Relaxed surfaces of S3Sc14N10Pb2 (P-6m2)

Miller indices refer to the conventional cell with roughly a = 3.3 Å, c = 45.0 Å. A slab's termination, or an adsorbate's site, needn't be the most stable one. Unless it was free, the lattice is the bulk crystal's, which may come from another functional.

A (0001) slab (10 N, 2 Pb, 3 S and 14 Sc atoms), relaxed in r2SCAN:
29
Lattice="3.3036 0 0 -1.6518 2.861 0 0 0 56.4163" pbc="T T F"
S 0 0 7.444
Sc 0 1.907 8.884
N 1.652 0.954 10.429
Sc 0 0 11.453
N 0 1.907 13.017
Sc 1.652 0.954 14.006
Pb 0 0 16.523
Sc 1.652 0.954 19.011
N 0 1.907 20.079
Sc 0 0 21.479
N 1.652 0.954 22.705
Sc 0 1.907 23.94
N 0 0 25.328
Sc 1.652 0.954 26.419
S 0 1.907 28.208
Sc 1.652 0.954 29.997
N 0 0 31.088
Sc 0 1.907 32.476
N 1.652 0.954 33.711
Sc 0 0 34.938
N 0 1.907 36.337
Sc 1.652 0.954 37.406
Pb 0 0 39.893
Sc 1.652 0.954 42.41
N 0 1.907 43.399
Sc 0 0 44.963
N 1.652 0.954 45.987
Sc 0 1.907 47.533
S 0 0 48.972

A (10-10) slab (40 N, 8 Pb, 12 S and 56 Sc atoms), relaxed in r2SCAN with the first 74 atoms held:
116
Lattice="3.3036 0 0 0 45.1723 0 0 0 31.1125" pbc="T T F"
S 0 1.828 12.218
Sc 0 5.837 12.218
Sc 0 15.861 12.218
N 0 19.708 12.218
N 0 25.464 12.218
Sc 0 29.311 12.218
Sc 0 39.335 12.218
S 0 43.344 12.218
Sc 1.652 3.268 13.172
N 1.652 7.4 13.172
N 1.652 14.459 13.172
Sc 1.652 18.321 13.172
S 1.652 22.586 13.172
Sc 1.652 26.852 13.172
N 1.652 30.714 13.172
N 1.652 37.772 13.172
Sc 1.652 41.904 13.172
N 0 4.813 14.126
Sc 0 8.389 14.126
Sc 0 13.395 14.126
N 0 17.086 14.126
Sc 0 20.799 14.126
Sc 0 24.373 14.126
N 0 28.086 14.126
Sc 0 31.778 14.126
Sc 0 36.783 14.126
N 0 40.359 14.126
S 1.652 1.828 15.079
Sc 1.652 5.837 15.079
Pb 1.652 10.905 15.079
Sc 1.652 15.861 15.079
N 1.652 19.708 15.079
N 1.652 25.464 15.079
Sc 1.652 29.311 15.079
Pb 1.652 34.267 15.079
Sc 1.652 39.335 15.079
S 1.652 43.344 15.079
Sc 0 3.268 16.033
N 0 7.4 16.033
N 0 14.459 16.033
Sc 0 18.321 16.033
S 0 22.586 16.033
Sc 0 26.852 16.033
N 0 30.714 16.033
N 0 37.772 16.033
Sc 0 41.904 16.033
N 1.652 4.813 16.987
Sc 1.652 8.389 16.987
Sc 1.652 13.395 16.987
N 1.652 17.086 16.987
Sc 1.652 20.799 16.987
Sc 1.652 24.373 16.987
N 1.652 28.086 16.987
Sc 1.652 31.778 16.987
Sc 1.652 36.783 16.987
N 1.652 40.359 16.987
S 0 1.828 17.94
Sc 0 5.837 17.94
Pb 0 10.905 17.94
Sc 0 15.861 17.94
N 0 19.708 17.94
N 0 25.464 17.94
Sc 0 29.311 17.94
Pb 0 34.267 17.94
Sc 0 39.335 17.94
S 0 43.344 17.94
Sc 1.652 3.268 18.894
N 1.652 7.4 18.894
N 1.652 14.459 18.894
Sc 1.652 18.321 18.894
Sc 1.652 26.852 18.894
N 1.652 30.714 18.894
N 1.652 37.772 18.894
Sc 1.652 41.904 18.894
S 1.652 22.586 7.311
S 1.652 3.032 8.511
Sc 0 20.887 8.492
Sc 0 24.285 8.492
S 1.652 42.141 8.511
N 1.652 19.784 9.41
N 1.652 25.388 9.41
Sc 0 3.464 10.336
S 0 22.586 10.32
Sc 0 41.708 10.336
Sc 0 18.394 10.482
Sc 0 26.778 10.482
N 1.652 17.116 11.317
Sc 1.652 20.839 11.306
Sc 1.652 24.334 11.306
N 1.652 28.057 11.317
N 1.652 4.713 11.442
N 1.652 40.459 11.442
N 0 4.761 19.8
Sc 0 8.499 19.811
Sc 0 13.313 19.806
N 0 17.067 19.786
N 0 28.105 19.786
Sc 0 31.859 19.806
Sc 0 36.673 19.811
N 0 40.411 19.8
Sc 1.652 5.972 20.59
Sc 1.652 15.797 20.603
Sc 1.652 29.376 20.603
Sc 1.652 39.201 20.59
Pb 1.652 10.905 20.921
Pb 1.652 34.267 20.921
N 0 7.37 21.669
N 0 14.438 21.681
N 0 30.735 21.681
N 0 37.802 21.669
Sc 1.652 8.368 22.589
Sc 1.652 13.426 22.585
Sc 1.652 31.746 22.585
Sc 1.652 36.804 22.589
Pb 0 10.889 23.824
Pb 0 34.283 23.824
